Relaxed surfaces of Zn3In2O6 (P1)

Miller indices refer to the conventional cell with roughly a = 5.9 Å, b = 6.8 Å, c = 14.5 Å, alpha = 83.1°, beta = 86.0°, gamma = 89.9°. A slab's termination, or an adsorbate's site, needn't be the most stable one. Unless it was free, the lattice is the bulk crystal's, which may come from another functional.

A (001) slab (8 In, 24 O and 12 Zn atoms), relaxed in r2SCAN with the first 20 atoms held:
44
Lattice="5.8151 0 0 0.0051 6.728 0 0 0 26.5997" pbc="T T F"
Zn 1.981 0.049 9.023
Zn 4.872 1.74 9.031
Zn 1.979 3.429 9.066
Zn 4.869 5.092 9.098
O 1.954 0.047 10.992
O 4.878 1.726 10.997
O 1.994 3.425 11.024
O 4.875 5.107 11.049
In 2.94 1.716 12.021
In 0.054 3.419 12.034
In 0.025 0.048 12.092
In 2.927 5.122 12.077
O 3.896 0.073 13.138
O 1.008 1.737 13.085
O 3.919 3.403 13.089
O 1.001 5.091 13.153
Zn 1.005 1.686 15.034
Zn 3.9 0.071 15.142
In 3.921 3.417 15.168
Zn 1.017 5.117 15.171
O 2.027 0.013 5.947
O 4.941 1.774 5.952
O 1.898 3.511 5.994
O 4.808 5 5.979
In 2.93 1.815 6.331
In 0.024 6.692 6.345
Zn 0.029 3.448 6.487
Zn 2.942 5.068 6.47
O 0.027 0.048 8.472
O 2.936 1.74 8.464
O 0.032 3.418 8.515
O 2.946 5.106 8.497
O 0.015 0.059 15.646
O 2.88 1.664 15.604
O 0.158 3.391 15.575
O 2.917 5.184 15.603
O 3.947 3.418 17.601
Zn 2.927 1.751 17.718
Zn 0.085 3.406 17.693
Zn 2.95 5.093 17.72
In 0.031 0.07 17.817
O 3.825 0.06 18.088
O 1.046 1.802 18.147
O 1.045 5.043 18.054

A (001) slab (8 In, 24 O and 12 Zn atoms), relaxed in r2SCAN with the first 16 atoms held:
44
Lattice="5.8151 0 0 0.0051 6.728 0 0 0 26.5997" pbc="T T F"
O 2.027 0.013 5.95
O 4.941 1.774 5.955
O 1.898 3.511 5.997
O 4.808 5 5.982
In 2.93 1.815 6.333
In 0.024 6.692 6.348
Zn 0.029 3.448 6.49
Zn 2.942 5.068 6.472
O 0.027 0.048 8.475
O 2.936 1.74 8.467
O 0.032 3.418 8.518
O 2.946 5.106 8.5
Zn 1.981 0.049 9.026
Zn 4.872 1.74 9.034
Zn 1.979 3.429 9.069
Zn 4.869 5.092 9.1
O 1.967 0.058 10.986
O 4.867 1.746 10.998
O 1.989 3.416 11.025
O 4.874 5.087 11.036
In 0.03 0.058 12.043
In 2.939 1.731 12.058
In 0.036 3.411 12.07
In 2.936 5.104 12.069
O 3.911 0.057 13.089
O 0.995 1.723 13.092
O 0.999 5.111 13.094
O 3.911 3.412 13.169
Zn 3.898 0.051 15.054
Zn 1.001 1.687 15.055
Zn 1.004 5.141 15.061
In 3.92 3.412 15.317
O 5.813 0.053 15.632
O 2.881 1.628 15.621
O 0.183 3.414 15.592
O 2.888 5.2 15.614
O 3.94 3.415 17.608
Zn 2.919 1.72 17.736
Zn 0.107 3.416 17.712
Zn 2.925 5.113 17.732
In 0.018 0.055 17.806
O 3.824 0.051 18.137
O 1.035 1.788 18.141
O 1.038 5.047 18.122

A (001) slab with CO added as an adsorbate (1 C, 8 In, 25 O and 12 Zn atoms), relaxed in r2SCAN with the first 16 atoms held:
46
Lattice="5.8151 0 0 0.0051 6.728 0 0 0 26.5997" pbc="T T F"
O 2.027 0.013 5.95
O 4.941 1.774 5.955
O 1.898 3.511 5.997
O 4.808 5 5.982
In 2.93 1.815 6.333
In 0.024 6.692 6.348
Zn 0.029 3.448 6.49
Zn 2.942 5.068 6.472
O 0.027 0.048 8.475
O 2.936 1.74 8.467
O 0.032 3.418 8.518
O 2.946 5.106 8.5
Zn 1.981 0.049 9.026
Zn 4.872 1.74 9.034
Zn 1.979 3.429 9.069
Zn 4.869 5.092 9.1
O 1.969 0.053 10.985
O 4.868 1.741 10.998
O 1.991 3.41 11.026
O 4.875 5.08 11.036
In 0.032 0.053 12.04
In 2.939 1.724 12.062
In 0.04 3.408 12.074
In 2.936 5.102 12.069
O 3.916 0.052 13.093
O 0.995 1.716 13.096
O 1 5.11 13.097
O 3.912 3.408 13.164
Zn 3.912 0.041 15.059
Zn 1 1.673 15.063
Zn 1.001 5.146 15.066
In 3.92 3.406 15.308
O 2.886 1.617 15.611
O 0.184 3.405 15.581
O 2.89 5.191 15.609
O 0 0.046 15.664
O 3.943 3.41 17.605
Zn 2.921 1.711 17.715
Zn 0.111 3.412 17.69
Zn 2.928 5.105 17.717
In 0.016 0.04 17.859
O 3.81 0.049 18.143
O 1.039 1.793 18.132
O 1.047 5.032 18.12
C 0.265 0.532 20.586
O 0.526 1.113 21.514

A (001) slab with CO added as an adsorbate (1 C, 8 In, 25 O and 12 Zn atoms), relaxed in r2SCAN with the first 16 atoms held:
46
Lattice="5.8151 0 0 0.0051 6.728 0 0 0 26.5997" pbc="T T F"
O 2.027 0.013 5.95
O 4.941 1.774 5.955
O 1.898 3.511 5.997
O 4.808 5 5.982
In 2.93 1.815 6.333
In 0.024 6.692 6.348
Zn 0.029 3.448 6.49
Zn 2.942 5.068 6.472
O 0.027 0.048 8.475
O 2.936 1.74 8.467
O 0.032 3.418 8.518
O 2.946 5.106 8.5
Zn 1.981 0.049 9.026
Zn 4.872 1.74 9.034
Zn 1.979 3.429 9.069
Zn 4.869 5.092 9.1
O 1.969 0.05 10.985
O 4.869 1.738 10.999
O 1.993 3.407 11.025
O 4.877 5.077 11.036
In 0.033 0.049 12.043
In 2.942 1.721 12.062
In 0.04 3.405 12.074
In 2.938 5.098 12.066
O 3.914 0.047 13.092
O 0.997 1.715 13.091
O 1.004 5.105 13.098
O 3.913 3.406 13.171
Zn 3.897 0.029 15.057
Zn 1.005 1.677 15.054
Zn 1.015 5.132 15.066
In 3.922 3.403 15.32
O 0.001 0.041 15.631
O 2.886 1.61 15.615
O 0.19 3.401 15.589
O 2.892 5.186 15.642
O 3.952 3.387 17.596
Zn 2.922 1.702 17.727
Zn 0.114 3.398 17.705
In 0.021 0.045 17.796
Zn 2.946 5.074 17.791
O 1.039 1.776 18.146
O 1.034 5.038 18.129
O 3.829 0.047 18.151
C 2.909 5.083 20.425
O 2.473 5.702 21.26

A (001) slab with CO added as an adsorbate (1 C, 8 In, 25 O and 12 Zn atoms), relaxed in r2SCAN with the first 16 atoms held:
46
Lattice="5.8151 0 0 0.0051 6.728 0 0 0 26.5997" pbc="T T F"
O 1.046 1.802 5.95
O 3.825 0.06 6.009
O 1.045 5.043 6.043
In 0.031 0.07 6.28
Zn 2.927 1.751 6.379
Zn 0.085 3.406 6.404
Zn 2.95 5.093 6.377
O 3.947 3.418 6.496
O 0.015 0.059 8.451
O 2.88 1.664 8.493
O 0.158 3.391 8.522
O 2.917 5.184 8.494
In 3.921 3.417 8.929
Zn 1.017 5.117 8.926
Zn 3.9 0.071 8.955
Zn 1.005 1.686 9.062
O 3.907 0.067 10.974
O 1.002 1.738 11.019
O 3.914 3.419 11.011
O 1.002 5.106 10.962
In 0.023 0.048 12.018
In 2.932 5.126 12.035
In 2.939 1.723 12.067
In 0.057 3.431 12.056
O 1.957 0.055 13.103
O 4.881 1.738 13.092
O 1.992 3.43 13.09
O 4.878 5.104 13.091
Zn 4.911 1.751 15.039
Zn 1.957 3.465 15.047
Zn 1.977 0.044 15.051
Zn 4.864 5.084 15.057
O 2.945 1.758 15.602
O 0.033 3.423 15.602
O 2.938 5.121 15.609
O 0.034 0.059 15.655
Zn 0.041 3.439 17.627
Zn 2.945 5.076 17.629
In 2.944 1.827 17.723
In 0.044 6.706 17.805
O 1.909 3.514 18.122
O 4.815 4.992 18.098
O 2.06 0.023 18.154
O 4.941 1.781 18.16
C 5.654 6.204 20.545
O 5.368 5.667 21.492

A (001) slab with CO added as an adsorbate (1 C, 8 In, 25 O and 12 Zn atoms), relaxed in r2SCAN with the first 16 atoms held:
46
Lattice="5.8151 0 0 0.0051 6.728 0 0 0 26.5997" pbc="T T F"
O 1.046 1.802 5.95
O 3.825 0.06 6.009
O 1.045 5.043 6.043
In 0.031 0.07 6.28
Zn 2.927 1.751 6.379
Zn 0.085 3.406 6.404
Zn 2.95 5.093 6.377
O 3.947 3.418 6.496
O 0.015 0.059 8.451
O 2.88 1.664 8.493
O 0.158 3.391 8.522
O 2.917 5.184 8.494
In 3.921 3.417 8.929
Zn 1.017 5.117 8.926
Zn 3.9 0.071 8.955
Zn 1.005 1.686 9.062
O 3.909 0.061 10.973
O 1.006 1.732 11.018
O 3.917 3.414 11.01
O 1.005 5.101 10.961
In 0.026 0.043 12.016
In 2.935 5.122 12.033
In 2.942 1.718 12.066
In 0.06 3.427 12.054
O 1.959 0.051 13.101
O 4.884 1.734 13.09
O 1.994 3.426 13.087
O 4.881 5.101 13.089
Zn 1.98 0.035 15.049
Zn 4.915 1.744 15.036
Zn 1.961 3.458 15.043
Zn 4.868 5.077 15.053
O 2.949 1.745 15.597
O 0.038 3.412 15.597
O 2.942 5.108 15.606
O 0.038 0.047 15.652
Zn 0.04 3.44 17.62
Zn 2.942 5.071 17.626
In 2.943 1.822 17.718
In 0.04 6.706 17.802
O 1.908 3.51 18.116
O 4.813 4.994 18.097
O 2.056 0.022 18.15
O 4.94 1.786 18.155
C 5.669 6.205 20.529
O 5.445 5.635 21.473

A (001) slab with CO added as an adsorbate (1 C, 8 In, 25 O and 12 Zn atoms), relaxed in r2SCAN with the first 16 atoms held:
46
Lattice="5.8151 0 0 0.0051 6.728 0 0 0 26.5997" pbc="T T F"
O 2.027 0.013 5.95
O 4.941 1.774 5.955
O 1.898 3.511 5.997
O 4.808 5 5.982
In 2.93 1.815 6.333
In 0.024 6.692 6.348
Zn 0.029 3.448 6.49
Zn 2.942 5.068 6.472
O 0.027 0.048 8.475
O 2.936 1.74 8.467
O 0.032 3.418 8.518
O 2.946 5.106 8.5
Zn 1.981 0.049 9.026
Zn 4.872 1.74 9.034
Zn 1.979 3.429 9.069
Zn 4.869 5.092 9.1
O 1.966 0.06 10.985
O 4.866 1.748 10.998
O 1.988 3.417 11.026
O 4.872 5.087 11.036
In 0.029 0.059 12.039
In 2.937 1.73 12.061
In 0.037 3.414 12.073
In 2.933 5.108 12.068
O 3.913 0.058 13.092
O 0.992 1.721 13.095
O 0.997 5.115 13.096
O 3.909 3.414 13.163
Zn 3.907 0.054 15.058
Zn 0.993 1.681 15.062
Zn 0.997 5.155 15.064
In 3.916 3.416 15.306
O 2.88 1.631 15.609
O 0.18 3.418 15.58
O 2.886 5.205 15.606
O 5.809 0.055 15.664
O 3.94 3.418 17.599
Zn 2.919 1.722 17.711
Zn 0.107 3.42 17.687
Zn 2.921 5.115 17.712
In 0.009 0.053 17.857
O 3.804 0.054 18.142
O 1.039 1.799 18.131
O 1.041 5.038 18.122
C 0.468 0.277 20.585
O 1.028 0.534 21.526

A (001) slab with H2O added as an adsorbate (2 H, 8 In, 25 O and 12 Zn atoms), relaxed in r2SCAN with the first 16 atoms held:
47
Lattice="5.8151 0 0 0.0051 6.728 0 0 0 26.5997" pbc="T T F"
O 1.046 1.802 5.95
O 3.825 0.06 6.009
O 1.045 5.043 6.043
In 0.031 0.07 6.28
Zn 2.927 1.751 6.379
Zn 0.085 3.406 6.404
Zn 2.95 5.093 6.377
O 3.947 3.418 6.496
O 0.015 0.059 8.451
O 2.88 1.664 8.493
O 0.158 3.391 8.522
O 2.917 5.184 8.494
In 3.921 3.417 8.929
Zn 1.017 5.117 8.926
Zn 3.9 0.071 8.955
Zn 1.005 1.686 9.062
O 3.905 0.068 10.974
O 1.002 1.737 11.019
O 3.916 3.418 11.011
O 1.002 5.107 10.961
In 0.023 0.049 12.015
In 2.932 5.128 12.033
In 2.939 1.721 12.069
In 0.055 3.431 12.056
O 1.954 0.055 13.107
O 4.881 1.735 13.097
O 1.992 3.431 13.081
O 4.878 5.107 13.089
Zn 4.91 1.738 15.048
Zn 1.957 3.464 15.031
Zn 1.96 0.046 15.058
Zn 4.868 5.094 15.052
O 2.937 1.761 15.597
O 0.033 3.423 15.581
O 2.936 5.117 15.593
O 0.028 0.052 15.69
Zn 0.037 3.436 17.589
Zn 2.934 5.074 17.596
In 2.935 1.843 17.716
In 0.038 6.715 17.867
O 2.077 0.026 18.138
O 4.929 1.799 18.139
O 1.892 3.526 18.135
O 4.795 4.969 18.103
H 5.377 5.379 19.914
O 0.01 6.19 20.228
H 0.911 5.927 20.449

A (001) slab with H2O added as an adsorbate (2 H, 8 In, 25 O and 12 Zn atoms), relaxed in r2SCAN with the first 16 atoms held:
47
Lattice="5.8151 0 0 0.0051 6.728 0 0 0 26.5997" pbc="T T F"
O 2.027 0.013 5.95
O 4.941 1.774 5.955
O 1.898 3.511 5.997
O 4.808 5 5.982
In 2.93 1.815 6.333
In 0.024 6.692 6.348
Zn 0.029 3.448 6.49
Zn 2.942 5.068 6.472
O 0.027 0.048 8.475
O 2.936 1.74 8.467
O 0.032 3.418 8.518
O 2.946 5.106 8.5
Zn 1.981 0.049 9.026
Zn 4.872 1.74 9.034
Zn 1.979 3.429 9.069
Zn 4.869 5.092 9.1
O 1.97 0.052 10.986
O 4.867 1.739 10.997
O 1.99 3.41 11.027
O 4.875 5.079 11.036
In 0.03 0.051 12.039
In 2.94 1.721 12.063
In 0.042 3.407 12.073
In 2.936 5.102 12.074
O 3.918 0.052 13.097
O 0.994 1.713 13.096
O 0.997 5.111 13.101
O 3.913 3.406 13.159
Zn 3.922 0.039 15.069
Zn 0.995 1.659 15.063
Zn 0.996 5.152 15.074
In 3.923 3.402 15.297
O 2.885 1.616 15.603
O 0.188 3.401 15.574
O 2.891 5.187 15.594
O 0 0.046 15.694
O 3.948 3.408 17.59
Zn 2.922 1.716 17.691
Zn 0.112 3.41 17.674
Zn 2.927 5.098 17.691
In 5.812 0.032 17.917
O 3.782 0.046 18.135
O 1.055 5.019 18.121
O 1.046 1.804 18.151
H 0.922 1.08 19.995
O 0.426 0.297 20.303
H 1.099 6.353 20.479

A (001) slab with H2O added as an adsorbate (2 H, 8 In, 25 O and 12 Zn atoms), relaxed in r2SCAN with the first 16 atoms held:
47
Lattice="5.8151 0 0 0.0051 6.728 0 0 0 26.5997" pbc="T T F"
O 1.046 1.802 5.95
O 3.825 0.06 6.009
O 1.045 5.043 6.043
In 0.031 0.07 6.28
Zn 2.927 1.751 6.379
Zn 0.085 3.406 6.404
Zn 2.95 5.093 6.377
O 3.947 3.418 6.496
O 0.015 0.059 8.451
O 2.88 1.664 8.493
O 0.158 3.391 8.522
O 2.917 5.184 8.494
In 3.921 3.417 8.929
Zn 1.017 5.117 8.926
Zn 3.9 0.071 8.955
Zn 1.005 1.686 9.062
O 3.9 0.07 10.974
O 1.002 1.736 11.019
O 3.919 3.415 11.013
O 1.001 5.108 10.959
In 0.024 0.05 12.009
In 2.929 5.132 12.031
In 2.94 1.718 12.076
In 0.051 3.428 12.057
O 1.944 0.055 13.12
O 4.885 1.725 13.108
O 1.993 3.433 13.062
O 4.878 5.114 13.08
Zn 1.972 3.464 15.002
Zn 4.879 5.125 15.037
Zn 1.934 0.058 15.081
Zn 4.914 1.709 15.067
O 0.037 3.437 15.531
O 2.932 1.773 15.576
O 2.945 5.12 15.565
O 0.02 0.032 15.782
Zn 0.086 3.395 17.502
Zn 2.844 5.094 17.54
In 2.949 1.874 17.704
In 0.066 0.032 18.024
O 2.124 0.057 18.081
O 4.933 1.84 18.053
O 1.882 3.538 18.12
O 4.724 4.87 18.079
H 4.859 5.055 19.073
O 5.497 6.2 19.998
H 0.477 5.977 20.494

A (001) slab with H2O added as an adsorbate (2 H, 8 In, 25 O and 12 Zn atoms), relaxed in r2SCAN with the first 16 atoms held:
47
Lattice="5.8151 0 0 0.0051 6.728 0 0 0 26.5997" pbc="T T F"
O 1.046 1.802 5.95
O 3.825 0.06 6.009
O 1.045 5.043 6.043
In 0.031 0.07 6.28
Zn 2.927 1.751 6.379
Zn 0.085 3.406 6.404
Zn 2.95 5.093 6.377
O 3.947 3.418 6.496
O 0.015 0.059 8.451
O 2.88 1.664 8.493
O 0.158 3.391 8.522
O 2.917 5.184 8.494
In 3.921 3.417 8.929
Zn 1.017 5.117 8.926
Zn 3.9 0.071 8.955
Zn 1.005 1.686 9.062
O 3.909 0.064 10.972
O 1.002 1.734 11.019
O 3.915 3.414 11.009
O 1.007 5.102 10.964
In 0.025 0.048 12.02
In 2.931 5.123 12.033
In 2.941 1.72 12.06
In 0.061 3.425 12.056
O 1.964 0.058 13.103
O 4.876 1.738 13.095
O 1.996 3.422 13.097
O 4.878 5.099 13.069
Zn 4.881 1.754 15.046
Zn 4.865 5.07 15.02
Zn 1.999 0.059 15.054
Zn 1.971 3.437 15.06
O 0.03 0.044 15.597
O 0.033 3.42 15.583
O 2.948 5.112 15.586
O 2.946 1.75 15.682
Zn 0.028 3.453 17.59
Zn 2.949 5.083 17.591
In 0.028 6.684 17.717
In 2.943 1.804 17.859
O 4.985 1.773 18.139
O 1.889 3.547 18.102
O 4.805 4.999 18.135
O 2.025 6.722 18.126
H 2.476 3.117 19.947
O 2.936 2.305 20.233
H 3.842 2.571 20.427

A (001) slab (8 In, 24 O and 12 Zn atoms), relaxed in r2SCAN with the first 16 atoms held:
44
Lattice="5.8151 0 0 0.0051 6.728 0 0 0 26.5997" pbc="T T F"
O 1.046 1.802 5.95
O 3.825 0.06 6.009
O 1.045 5.043 6.043
In 0.031 0.07 6.28
Zn 2.927 1.751 6.379
Zn 0.085 3.406 6.404
Zn 2.95 5.093 6.377
O 3.947 3.418 6.496
O 0.015 0.059 8.451
O 2.88 1.664 8.493
O 0.158 3.391 8.522
O 2.917 5.184 8.494
In 3.921 3.417 8.929
Zn 1.017 5.117 8.926
Zn 3.9 0.071 8.955
Zn 1.005 1.686 9.062
O 3.91 0.062 10.973
O 1.004 1.733 11.019
O 3.915 3.413 11.01
O 1.005 5.101 10.961
In 0.024 0.044 12.019
In 2.934 5.121 12.032
In 2.941 1.72 12.064
In 0.06 3.427 12.055
O 1.962 0.052 13.097
O 4.882 1.737 13.088
O 1.993 3.426 13.096
O 4.878 5.099 13.087
Zn 1.992 0.036 15.042
Zn 4.907 1.756 15.033
Zn 4.859 5.068 15.049
Zn 1.958 3.458 15.058
O 0.037 0.048 15.615
O 2.949 1.742 15.611
O 0.033 3.414 15.61
O 2.942 5.111 15.619
Zn 0.036 3.445 17.645
In 2.943 1.811 17.739
Zn 2.944 5.072 17.653
In 0.037 6.702 17.742
O 1.911 3.505 18.104
O 4.819 5.009 18.111
O 2.035 0.018 18.161
O 4.946 1.773 18.159
